Relaxed structures: Pnma NdScO3(101) on F-43m GaAs(100)

1 cell of NdScO3(101) on 4 of GaAs(100), with [010] along [01-1]; the film is strained by −0.2% and −0.6% in the plane and +0.5% along its normal. The learned potential PET-MAD placed the film on the substrate, for up to three pairs of terminations. DFT then relaxed up to 6 Å on each side of the interface, with the rest of the substrate held and the rest of the film rigid, and the same atoms of each slab alone.

The interface (32 As, 32 Ga, 20 Nd, 60 O and 20 Sc atoms), relaxed in r2SCAN+rVV10:
164
Lattice="0 7.9899 0 -7.9899 0 0 0 0 56" pbc="T T F"
Ga 0.001 -0.001 7.402
Ga -3.994 3.994 7.402
As -3.998 1.708 7.496
As -0.006 2.286 7.497
As -0.003 5.703 7.496
As -4.001 6.281 7.497
Ga -5.996 1.995 9.004
Ga -2.002 1.996 9.003
Ga -5.997 5.991 9.003
Ga -2.001 5.99 9.004
As -5.991 3.991 10.45
As -2 3.992 10.452
As -5.995 7.987 10.452
As -1.996 7.986 10.45
Ga -3.995 0 11.859
Ga 0 0 11.859
Ga -3.995 3.995 11.859
Ga 0 3.995 11.859
As -3.995 1.998 13.271
As 0 1.998 13.271
As -3.995 5.992 13.271
As 0 5.992 13.271
Ga -5.992 1.998 14.684
Ga -1.998 1.998 14.684
Ga -5.992 5.992 14.684
Ga -1.998 5.992 14.684
As -5.992 0 16.096
As -1.998 0 16.096
As -5.992 3.995 16.096
As -1.998 3.995 16.096
Ga -3.995 0 17.509
Ga 0 0 17.509
Ga -3.995 3.995 17.509
Ga 0 3.995 17.509
As -3.995 1.998 18.921
As 0 1.998 18.921
As -3.995 5.992 18.921
As 0 5.992 18.921
Ga -5.992 1.998 20.334
Ga -1.998 1.998 20.334
Ga -5.992 5.992 20.334
Ga -1.998 5.992 20.334
As -5.992 0 21.746
As -1.998 0 21.746
As -5.992 3.995 21.746
As -1.998 3.995 21.746
Ga -3.988 0.02 23.158
Ga -0.009 0.03 23.187
Ga -3.984 3.99 23.163
Ga -0.012 3.977 23.154
As -4.013 6.004 24.535
As -0.052 5.976 24.531
As -3.936 2.004 24.607
As -0.004 2.032 24.648
Ga -6.037 5.919 25.894
Ga -5.933 2.04 26.007
Ga -2.036 5.979 25.962
Ga -1.991 2.084 26.142
As -6.306 7.921 27.318
As -5.735 4.066 27.463
As -1.768 7.909 27.512
As -2.243 4.16 27.59
Ga -4.075 7.812 28.059
Ga -7.957 3.799 28.361
O -0.229 2.125 29.114
O -4.217 0.064 29.984
Nd -6.183 1.595 29.971
Nd -2.314 1.896 30.029
O -7.682 4.545 30.191
O -4.365 3.106 30.32
Nd -1.445 6.115 30.308
Nd -5.677 5.752 30.363
O -7.34 7.349 30.365
O -3.519 5.783 31.473
O -1.806 0.229 31.67
O -1.838 3.269 31.839
O -7.225 1.837 32.02
Sc -3.837 3.794 32.132
Sc -7.855 3.85 32.19
Sc -3.777 7.741 32.21
Sc -7.761 7.8 32.282
O -5.832 4.364 32.517
O -0.498 5.836 32.5
O -5.748 7.374 32.654
O -4.039 1.749 32.796
Nd -1.912 1.836 33.92
Nd -5.986 1.807 34.06
O -0.162 3.42 34.221
O -3.369 4.244 34.208
O -3.314 7.324 34.191
O -0.157 0.28 34.262
Nd -5.434 5.789 34.379
Nd -1.569 5.774 34.541
O -7.394 5.803 35.637
O -5.661 0.271 35.815
O -5.661 3.344 35.815
O -3.066 1.808 35.958
Sc -7.649 3.805 36.232
Sc -3.654 3.805 36.232
Sc -7.649 7.8 36.232
Sc -3.654 7.8 36.232
O -4.242 5.803 36.507
O -1.647 4.266 36.65
O -1.647 7.339 36.65
O -7.904 1.808 36.828
Nd -5.753 1.808 37.964
Nd -1.872 1.808 38.086
O -7.158 4.256 38.244
O -7.158 7.35 38.244
O -3.987 0.261 38.256
O -3.987 3.355 38.256
Nd -1.284 5.803 38.414
Nd -5.392 5.803 38.536
O -3.241 5.803 39.673
O -1.508 0.271 39.851
O -1.508 3.344 39.851
O -6.904 1.808 39.994
Sc -7.491 3.805 40.268
Sc -3.497 3.805 40.268
Sc -7.491 7.8 40.268
Sc -3.497 7.8 40.268
O -0.089 5.803 40.542
O -5.484 4.266 40.686
O -5.484 7.339 40.686
O -3.752 1.808 40.864
Nd -1.601 1.808 42
Nd -5.709 1.808 42.122
O -7.825 0.261 42.292
O -7.825 3.355 42.292
O -3.005 4.256 42.28
O -3.006 7.35 42.28
Nd -5.121 5.803 42.45
Nd -1.24 5.803 42.572
O -7.079 5.803 43.709
O -5.354 0.201 43.927
O -5.355 3.414 43.928
O -2.764 1.809 44.035
Sc -7.37 3.781 44.279
Sc -3.337 3.765 44.318
Sc -7.368 7.824 44.279
Sc -3.336 7.842 44.32
O -3.874 5.804 44.639
O -1.352 4.267 44.693
O -1.351 7.34 44.694
O -7.573 1.808 44.807
Nd -5.542 1.805 46.296
Nd -1.388 1.808 46.337
O -7.036 4.172 46.306
O -7.029 7.434 46.306
O -3.591 0.322 46.364
O -3.591 3.298 46.364
Nd -5.371 5.797 46.447
Nd -1.142 5.804 46.522
O -7.36 1.809 47.75
O -3.318 5.804 47.834
O -1.416 0.039 48.09
O -1.417 3.576 48.092
Sc -3.389 3.89 48.233
Sc -3.39 7.718 48.233
Sc -7.305 3.785 48.326
Sc -7.302 7.823 48.325
O -7.497 5.804 48.414
O -5.302 0.026 48.51
O -5.305 3.606 48.508

The strained slab of Pnma NdScO3(101) alone (20 Nd, 60 O and 20 Sc atoms), relaxed in r2SCAN+rVV10:
100
Lattice="0 7.9899 0 -7.9899 0 0 0 0 33.6" pbc="T T F"
O -0.606 1.841 7.062
Nd -6.54 1.843 7.938
Nd -2.501 1.841 8.133
O -4.496 0.244 8.238
O -4.495 3.438 8.238
O -7.548 4.377 8.386
O -7.549 7.292 8.386
Nd -5.75 5.836 8.62
Nd -1.425 5.834 8.586
O -3.56 5.836 9.642
O -1.899 0.271 9.812
O -1.898 3.41 9.812
O -7.268 1.841 10.08
Sc -3.913 3.837 10.201
Sc -3.913 7.834 10.201
Sc -7.859 3.82 10.335
Sc -7.86 7.851 10.334
O -0.515 5.835 10.636
O -5.872 4.343 10.719
O -5.872 7.327 10.719
O -4.11 1.841 10.849
Nd -2.022 1.84 12.028
Nd -6.047 1.841 12.168
O -0.233 0.304 12.337
O -0.233 3.377 12.338
O -3.419 4.269 12.306
O -3.419 7.403 12.306
Nd -5.506 5.836 12.492
Nd -1.679 5.836 12.642
O -7.483 5.836 13.739
O -5.751 0.304 13.917
O -5.751 3.377 13.917
O -3.156 1.841 14.06
Sc -7.739 3.838 14.334
Sc -3.744 3.838 14.335
Sc -7.739 7.833 14.335
Sc -3.744 7.833 14.335
O -4.332 5.836 14.609
O -1.737 4.299 14.752
O -1.737 7.372 14.752
O -0.004 1.841 14.93
Nd -5.843 1.841 16.066
Nd -1.962 1.841 16.189
O -7.248 4.289 16.346
O -7.248 7.383 16.346
O -4.077 0.294 16.358
O -4.077 3.388 16.358
Nd -1.373 5.836 16.517
Nd -5.482 5.836 16.639
O -3.331 5.836 17.775
O -1.598 0.304 17.953
O -1.598 3.377 17.953
O -6.993 1.841 18.096
Sc -7.581 3.838 18.37
Sc -3.586 3.838 18.37
Sc -7.581 7.833 18.37
Sc -3.586 7.833 18.37
O -0.179 5.836 18.645
O -5.574 4.299 18.788
O -5.574 7.372 18.788
O -3.842 1.841 18.966
Nd -1.69 1.841 20.102
Nd -5.799 1.841 20.224
O -7.914 0.294 20.395
O -7.914 3.388 20.395
O -3.095 4.289 20.383
O -3.095 7.383 20.383
Nd -5.211 5.836 20.552
Nd -1.329 5.836 20.675
O -7.168 5.836 21.811
O -5.444 0.234 22.029
O -5.444 3.447 22.03
O -2.854 1.842 22.137
Sc -7.46 3.815 22.381
Sc -3.426 3.798 22.421
Sc -7.458 7.857 22.381
Sc -3.426 7.875 22.422
O -3.964 5.837 22.741
O -1.442 4.3 22.796
O -1.441 7.373 22.797
O -7.662 1.841 22.91
Nd -5.631 1.838 24.398
Nd -1.478 1.841 24.439
O -7.126 4.205 24.408
O -7.118 7.467 24.408
O -3.681 0.355 24.466
O -3.68 3.331 24.466
Nd -5.461 5.83 24.55
Nd -1.232 5.837 24.625
O -7.449 1.842 25.852
O -3.408 5.837 25.937
O -1.506 0.072 26.192
O -1.506 3.609 26.194
Sc -3.478 3.923 26.336
Sc -3.48 7.751 26.335
Sc -7.395 3.818 26.428
Sc -7.392 7.856 26.427
O -7.587 5.837 26.517
O -5.392 0.059 26.612
O -5.395 3.64 26.61

The interface (32 As, 32 Ga, 20 Nd, 60 O and 20 Sc atoms), relaxed in r2SCAN+rVV10:
164
Lattice="0 7.9899 0 -7.9899 0 0 0 0 56" pbc="T T F"
Ga 0.001 -0.001 7.026
Ga -3.994 3.994 7.026
As -3.998 1.708 7.12
As -0.006 2.286 7.121
As -0.003 5.703 7.12
As -4.001 6.281 7.121
Ga -5.996 1.995 8.628
Ga -2.002 1.996 8.627
Ga -5.997 5.991 8.627
Ga -2.001 5.99 8.628
As -5.991 3.991 10.075
As -2 3.992 10.076
As -5.995 7.987 10.076
As -1.996 7.986 10.075
Ga -3.995 0 11.483
Ga 0 0 11.483
Ga -3.995 3.995 11.483
Ga 0 3.995 11.483
As -3.995 1.998 12.896
As 0 1.998 12.896
As -3.995 5.992 12.896
As 0 5.992 12.896
Ga -5.992 1.998 14.308
Ga -1.998 1.998 14.308
Ga -5.992 5.992 14.308
Ga -1.998 5.992 14.308
As -5.992 0 15.721
As -1.998 0 15.721
As -5.992 3.995 15.721
As -1.998 3.995 15.721
Ga -3.995 0 17.133
Ga 0 0 17.133
Ga -3.995 3.995 17.133
Ga 0 3.995 17.133
As -3.995 1.998 18.546
As 0 1.998 18.546
As -3.995 5.992 18.546
As 0 5.992 18.546
Ga -5.992 1.998 19.958
Ga -1.998 1.998 19.958
Ga -5.992 5.992 19.958
Ga -1.998 5.992 19.958
As -5.992 0 21.37
As -1.998 0 21.37
As -5.992 3.995 21.37
As -1.998 3.995 21.37
Ga -3.987 0 22.76
Ga -3.98 3.994 22.809
Ga -0.013 3.996 22.805
Ga -0.013 7.986 22.785
As -3.977 1.957 24.192
As -0.032 1.978 24.209
As -3.971 6.032 24.193
As -0.021 6.01 24.219
Ga -5.993 1.99 25.563
Ga -5.976 5.999 25.576
Ga -2.015 1.973 25.664
Ga -2.011 6.037 25.667
As -5.738 3.983 26.956
As -2.269 4.005 27.049
As -6.208 0 27.071
As -1.765 0.014 27.292
Ga -7.968 4.017 27.838
Ga -4.037 0.026 28.13
O -0.075 2.595 29.228
O -0.075 5.454 29.212
Sc -6.104 1.997 29.488
Sc -2.064 2.219 29.459
Sc -2.059 5.853 29.462
Sc -6.116 6.088 29.493
O -4.003 1.488 29.564
O -4.008 6.566 29.581
O -5.767 4.044 29.845
O -6.303 0.048 30.159
O -2.308 4.035 30.278
Nd -7.981 4.036 31.278
O -1.768 1.52 31.375
O -1.758 6.556 31.37
Nd -4.272 4.043 31.479
Nd -3.894 0.043 31.571
O -6.459 2.277 31.569
O -6.478 5.81 31.57
Nd -7.825 0.049 31.817
O -5.694 0.047 33.084
O -4.004 2.476 33.139
O -4.005 5.615 33.131
O -1.434 4.042 33.225
Sc -2.003 2.026 33.481
Sc -2.001 6.057 33.481
Sc -5.99 2.013 33.551
Sc -5.994 6.071 33.551
O -2.6 0.046 33.742
O -0.014 1.587 33.925
O -0.015 6.497 33.93
O -6.267 4.043 34.04
Nd -4.104 4.042 35.236
Nd -0.223 4.042 35.358
O -5.509 1.594 35.516
O -2.338 2.495 35.528
O -2.338 5.589 35.528
O -5.508 6.49 35.516
Nd -7.624 0.047 35.686
Nd -3.743 0.047 35.808
O -1.592 0.047 36.945
O -7.849 2.505 37.123
O -7.849 5.578 37.123
O -5.254 4.042 37.266
Sc -5.842 2.044 37.54
Sc -1.847 2.044 37.54
Sc -5.842 6.039 37.54
Sc -1.847 6.039 37.54
O -6.43 0.047 37.814
O -3.835 1.583 37.958
O -3.835 6.5 37.958
O -2.102 4.042 38.136
Nd -7.941 4.042 39.272
Nd -4.06 4.042 39.394
O -1.356 1.594 39.552
O -6.175 2.495 39.564
O -6.175 5.589 39.564
O -1.356 6.49 39.552
Nd -3.471 0.047 39.722
Nd -7.58 0.047 39.844
O -5.429 0.047 40.981
O -3.696 2.505 41.159
O -3.696 5.578 41.159
O -1.102 4.042 41.302
Sc -5.684 2.044 41.576
Sc -1.689 2.044 41.576
Sc -5.684 6.039 41.576
Sc -1.689 6.039 41.576
O -2.277 0.047 41.851
O -7.672 1.583 41.994
O -7.672 6.5 41.994
O -5.94 4.042 42.172
Nd -3.753 4.039 43.362
Nd -7.885 4.039 43.473
O -5.242 1.622 43.604
O -2.009 2.43 43.627
O -2.008 5.652 43.627
O -5.245 6.462 43.604
Nd -7.457 0.047 43.774
Nd -3.459 0.046 43.883
O -1.389 0.046 45.173
O -7.588 2.511 45.255
O -7.588 5.562 45.262
O -4.98 4.041 45.358
Sc -5.603 2.033 45.63
Sc -5.605 6.049 45.628
Sc -1.563 2.049 45.755
Sc -1.565 6.034 45.754
O -6.16 0.046 45.901
O -3.582 1.663 46.156
O -3.582 6.415 46.158
O -1.908 4.041 46.254
Nd -4.012 4.041 47.442
Nd -7.722 4.042 47.451
O -5.903 2.594 47.603
O -5.901 5.488 47.604
O -1.018 1.691 47.758
O -1.023 6.396 47.758
Nd -2.984 0.047 47.873
Nd -6.921 0.048 48.062
O -4.895 0.047 48.923

The strained slab of Pnma NdScO3(101) alone (20 Nd, 60 O and 20 Sc atoms), relaxed in r2SCAN+rVV10:
100
Lattice="0 7.9899 0 -7.9899 0 0 0 0 33.6" pbc="T T F"
O -0.075 1.811 7.019
O -0.075 6.272 7.019
O -5.848 4.041 7.119
Sc -6.072 2.018 7.223
Sc -6.072 6.064 7.223
Sc -1.969 2.14 7.38
Sc -1.969 5.943 7.38
O -3.946 1.855 7.547
O -3.946 6.227 7.547
O -5.96 0.046 7.757
O -2.033 4.041 7.864
Nd -4.281 4.041 8.982
Nd -7.774 0.046 9.221
Nd -3.95 0.046 9.202
O -1.732 1.48 9.203
O -6.379 2.4 9.216
Nd -7.974 4.041 9.174
O -6.378 5.682 9.216
O -1.732 6.603 9.203
O -5.778 0.046 10.661
O -4.025 2.535 10.812
O -4.025 5.547 10.813
O -1.462 4.041 10.927
Sc -5.992 2.01 11.237
Sc -2.041 1.992 11.213
Sc -5.992 6.072 11.237
Sc -2.041 6.09 11.213
O -2.689 0.046 11.483
O -0.02 1.624 11.621
O -0.02 6.459 11.621
O -6.342 4.041 11.691
Nd -4.138 4.041 12.929
Nd -0.257 4.041 13.051
O -5.543 1.593 13.209
O -2.372 2.494 13.221
O -2.372 5.588 13.221
O -5.543 6.489 13.209
Nd -7.658 0.046 13.379
Nd -3.777 0.046 13.501
O -1.626 0.046 14.638
O -7.883 2.505 14.816
O -7.883 5.578 14.816
O -5.289 4.041 14.959
Sc -5.876 2.044 15.233
Sc -1.881 2.044 15.233
Sc -5.876 6.039 15.233
Sc -1.881 6.039 15.233
O -6.464 0.046 15.507
O -3.869 1.583 15.651
O -3.869 6.5 15.651
O -2.137 4.041 15.829
Nd -7.976 4.041 16.965
Nd -4.094 4.041 17.087
O -1.391 1.593 17.245
O -1.39 6.489 17.245
O -6.21 2.494 17.257
O -6.21 5.588 17.257
Nd -3.506 0.046 17.415
Nd -7.615 0.046 17.537
O -5.463 0.046 18.674
O -3.731 2.505 18.852
O -3.731 5.578 18.852
O -1.136 4.041 18.995
Sc -5.719 2.044 19.269
Sc -1.724 2.044 19.269
Sc -5.719 6.039 19.269
Sc -1.724 6.039 19.269
O -2.312 0.046 19.544
O -7.707 1.583 19.687
O -7.707 6.5 19.687
O -5.974 4.041 19.865
Nd -3.788 4.039 21.055
Nd -7.92 4.038 21.166
O -5.277 1.621 21.297
O -2.043 2.429 21.32
O -2.042 5.651 21.32
O -5.28 6.462 21.297
Nd -7.491 0.046 21.467
Nd -3.494 0.046 21.576
O -1.424 0.046 22.866
O -7.622 2.511 22.948
O -7.622 5.561 22.955
O -5.015 4.041 23.051
Sc -5.638 2.033 23.323
Sc -5.64 6.048 23.321
Sc -1.597 2.048 23.448
Sc -1.599 6.034 23.447
O -6.194 0.045 23.594
O -3.617 1.662 23.849
O -1.943 4.04 23.947
O -3.617 6.415 23.851
Nd -7.756 4.041 25.144
Nd -4.047 4.04 25.135
O -5.938 2.593 25.296
O -5.936 5.488 25.297
O -1.052 1.691 25.451
O -1.058 6.395 25.451
Nd -3.019 0.046 25.566
Nd -6.956 0.047 25.755
O -4.93 0.046 26.616

The interface (32 As, 32 Ga, 20 Nd, 60 O and 20 Sc atoms), relaxed in r2SCAN+rVV10:
164
Lattice="0 7.9899 0 -7.9899 0 0 0 0 56" pbc="T T F"
Ga 0.001 -0.001 6.568
Ga -3.994 3.994 6.568
As -3.998 1.708 6.662
As -0.006 2.286 6.663
As -0.003 5.703 6.662
As -4.001 6.281 6.663
Ga -5.996 1.995 8.17
Ga -2.002 1.996 8.169
Ga -5.997 5.991 8.169
Ga -2.001 5.99 8.17
As -5.991 3.991 9.617
As -2 3.992 9.618
As -5.995 7.987 9.618
As -1.996 7.986 9.617
Ga -3.995 0 11.025
Ga 0 0 11.025
Ga -3.995 3.995 11.025
Ga 0 3.995 11.025
As -3.995 1.998 12.438
As 0 1.998 12.438
As -3.995 5.992 12.438
As 0 5.992 12.438
Ga -5.992 1.998 13.85
Ga -1.998 1.998 13.85
Ga -5.992 5.992 13.85
Ga -1.998 5.992 13.85
As -5.992 0 15.263
As -1.998 0 15.263
As -5.992 3.995 15.263
As -1.998 3.995 15.263
Ga -3.995 0 16.675
Ga 0 0 16.675
Ga -3.995 3.995 16.675
Ga 0 3.995 16.675
As -3.995 1.998 18.087
As 0 1.998 18.087
As -3.995 5.992 18.087
As 0 5.992 18.087
Ga -5.992 1.998 19.5
Ga -1.998 1.998 19.5
Ga -5.992 5.992 19.5
Ga -1.998 5.992 19.5
As -5.992 0 20.912
As -1.998 0 20.912
As -5.992 3.995 20.912
As -1.998 3.995 20.912
Ga -3.994 3.991 22.347
Ga -0.002 3.972 22.331
Ga -3.993 7.979 22.325
Ga -0.002 7.978 22.33
As -3.986 1.972 23.738
As -0.004 1.976 23.747
As -0.007 5.972 23.745
As -3.993 6.002 23.773
Ga -5.974 1.916 25.166
Ga -2.01 1.909 25.191
Ga -6.002 6.06 25.189
Ga -1.994 6.057 25.208
Ga -7.974 3.978 26.632
As -5.682 3.971 26.643
As -2.279 3.969 26.674
As -6.297 7.985 26.713
As -1.722 7.974 26.752
Ga -4.019 7.98 27.415
O -4.008 0.671 29.119
O -4.005 3.558 29.242
Nd -5.889 2.213 29.494
Nd -2.312 2.197 29.566
O -0.084 2.212 30.294
O -6.221 0.062 30.805
O -6.223 4.302 30.846
Sc -4.189 4.24 31.1
Sc -4.212 0.1 31.153
O -3.836 6.172 31.238
Sc -0.128 0.203 31.259
Sc -0.133 4.141 31.276
O -2.153 0.604 31.465
O -4.541 2.147 31.497
O -2.148 3.743 31.507
O -0.357 6.171 31.726
Nd -6.179 6.14 32.87
Nd -2.338 6.148 32.994
O -7.784 0.692 33.155
O -7.777 3.645 33.167
O -4.591 4.487 33.234
O -4.597 7.823 33.224
Nd -1.904 2.162 33.339
Nd -5.857 2.168 33.43
O -3.788 2.156 34.663
O -2.068 7.701 34.747
O -2.067 4.605 34.752
O -7.467 6.154 34.912
Sc -4.06 0.162 35.186
Sc -0.065 0.162 35.186
Sc -4.06 4.157 35.186
Sc -0.065 4.157 35.186
O -0.652 2.159 35.461
O -6.048 0.623 35.604
O -6.048 3.696 35.604
O -4.315 6.154 35.782
Nd -2.164 6.154 36.918
Nd -6.273 6.154 37.041
O -3.569 0.612 37.198
O -3.569 3.706 37.198
O -0.398 4.607 37.21
O -0.398 7.701 37.21
Nd -5.684 2.159 37.368
Nd -1.803 2.159 37.491
O -7.642 2.159 38.627
O -5.909 4.618 38.805
O -5.909 7.691 38.805
O -3.314 6.154 38.948
Sc -7.897 0.162 39.222
Sc -3.902 0.162 39.222
Sc -7.897 4.157 39.222
Sc -3.902 4.157 39.222
O -4.49 2.159 39.497
O -1.895 0.623 39.64
O -1.895 3.696 39.64
O -0.163 6.154 39.818
Nd -6.001 6.154 40.954
Nd -2.12 6.154 41.077
O -7.406 0.612 41.234
O -7.406 3.706 41.235
O -4.235 4.607 41.247
O -4.235 7.701 41.246
Nd -1.532 2.159 41.404
Nd -5.64 2.159 41.527
O -3.489 2.159 42.663
O -1.757 4.618 42.841
O -1.757 7.691 42.841
O -7.152 6.154 42.984
Sc -7.739 0.162 43.258
Sc -3.745 0.162 43.258
Sc -7.739 4.157 43.259
Sc -3.745 4.157 43.259
O -0.337 2.159 43.533
O -5.732 0.623 43.676
O -5.732 3.696 43.676
O -4.007 6.154 43.751
Nd -1.961 6.152 45.116
O -3.281 0.456 45.244
O -3.278 3.862 45.245
Nd -5.839 6.152 45.17
O -0.004 4.644 45.31
O -0.003 7.663 45.31
Nd -5.537 2.158 45.477
Nd -1.703 2.158 45.571
O -7.53 2.159 46.83
O -3.382 6.154 47.006
O -5.701 4.55 47.061
O -5.7 7.757 47.061
Sc -7.72 0.13 47.217
O -3.973 2.16 47.215
Sc -7.72 4.188 47.217
Sc -3.659 0.243 47.422
Sc -3.661 4.076 47.426
O -1.635 0.228 47.67
O -1.635 4.091 47.672
O -7.754 6.154 48.257
Nd -5.488 6.157 49.006
Nd -2.011 6.152 49.074
O -3.834 4.729 49.355
O -3.832 7.587 49.355

The strained slab of Pnma NdScO3(101) alone (20 Nd, 60 O and 20 Sc atoms), relaxed in r2SCAN+rVV10:
100
Lattice="0 7.9899 0 -7.9899 0 0 0 0 33.6" pbc="T T F"
O -4.035 0.667 6.739
O -4.035 3.552 6.738
Nd -5.832 2.11 7.087
Nd -2.423 2.11 7.211
O -0.117 2.11 7.769
O -6.246 0.016 8.401
O -6.246 4.203 8.4
Sc -4.218 4.202 8.65
Sc -4.218 0.017 8.65
Sc -0.154 0.157 8.845
Sc -0.154 4.062 8.845
O -3.848 6.105 8.829
O -2.173 0.53 9.083
O -4.516 2.11 9.056
O -2.173 3.689 9.083
O -0.367 6.105 9.276
Nd -6.193 6.105 10.457
Nd -2.35 6.105 10.569
O -7.807 0.641 10.736
O -7.807 3.579 10.736
O -4.625 4.428 10.802
O -4.625 7.781 10.802
Nd -1.942 2.11 10.929
Nd -5.866 2.11 10.987
O -3.823 2.11 12.25
O -2.098 4.556 12.329
O -2.098 7.653 12.329
O -7.501 6.105 12.489
Sc -4.094 0.112 12.763
Sc -0.099 0.112 12.763
Sc -4.094 4.107 12.763
Sc -0.099 4.107 12.763
O -0.687 2.11 13.037
O -6.082 0.573 13.181
O -6.082 3.646 13.181
O -4.349 6.105 13.359
Nd -2.198 6.105 14.495
Nd -6.307 6.105 14.617
O -3.603 0.563 14.775
O -3.603 3.657 14.775
O -0.433 4.558 14.787
O -0.433 7.651 14.787
Nd -5.719 2.11 14.945
Nd -1.837 2.11 15.067
O -7.676 2.11 16.204
O -5.944 4.568 16.382
O -5.944 7.641 16.382
O -3.349 6.105 16.525
Sc -7.932 0.112 16.799
Sc -3.937 0.112 16.799
Sc -7.932 4.107 16.799
Sc -3.937 4.107 16.799
O -4.524 2.11 17.073
O -1.93 0.573 17.217
O -1.93 3.646 17.217
O -0.197 6.105 17.395
Nd -6.036 6.105 18.531
Nd -2.155 6.105 18.653
O -7.441 0.563 18.811
O -7.441 3.657 18.811
O -4.27 4.558 18.823
O -4.27 7.651 18.823
Nd -1.566 2.11 18.981
Nd -5.675 2.11 19.103
O -3.524 2.11 20.24
O -1.791 4.568 20.418
O -1.791 7.641 20.418
O -7.186 6.105 20.561
Sc -7.774 0.112 20.835
Sc -3.779 0.112 20.835
Sc -7.774 4.107 20.835
Sc -3.779 4.107 20.835
O -0.372 2.11 21.11
O -5.767 0.573 21.253
O -5.767 3.646 21.253
O -4.042 6.104 21.328
Nd -5.874 6.102 22.747
Nd -1.996 6.103 22.692
O -3.315 0.406 22.821
O -3.313 3.813 22.821
O -0.039 4.595 22.887
O -0.037 7.613 22.887
Nd -5.571 2.108 23.054
Nd -1.738 2.109 23.148
O -7.564 2.11 24.407
O -5.735 4.5 24.638
O -3.417 6.104 24.582
O -5.735 7.708 24.638
Sc -7.755 0.081 24.794
O -4.007 2.11 24.792
Sc -7.755 4.138 24.793
Sc -3.694 0.193 24.999
Sc -3.695 4.026 25.003
O -1.669 0.179 25.247
O -1.669 4.041 25.249
O -7.788 6.104 25.833
Nd -5.523 6.107 26.583
Nd -2.045 6.102 26.651
O -3.868 4.68 26.932
O -3.866 7.537 26.932
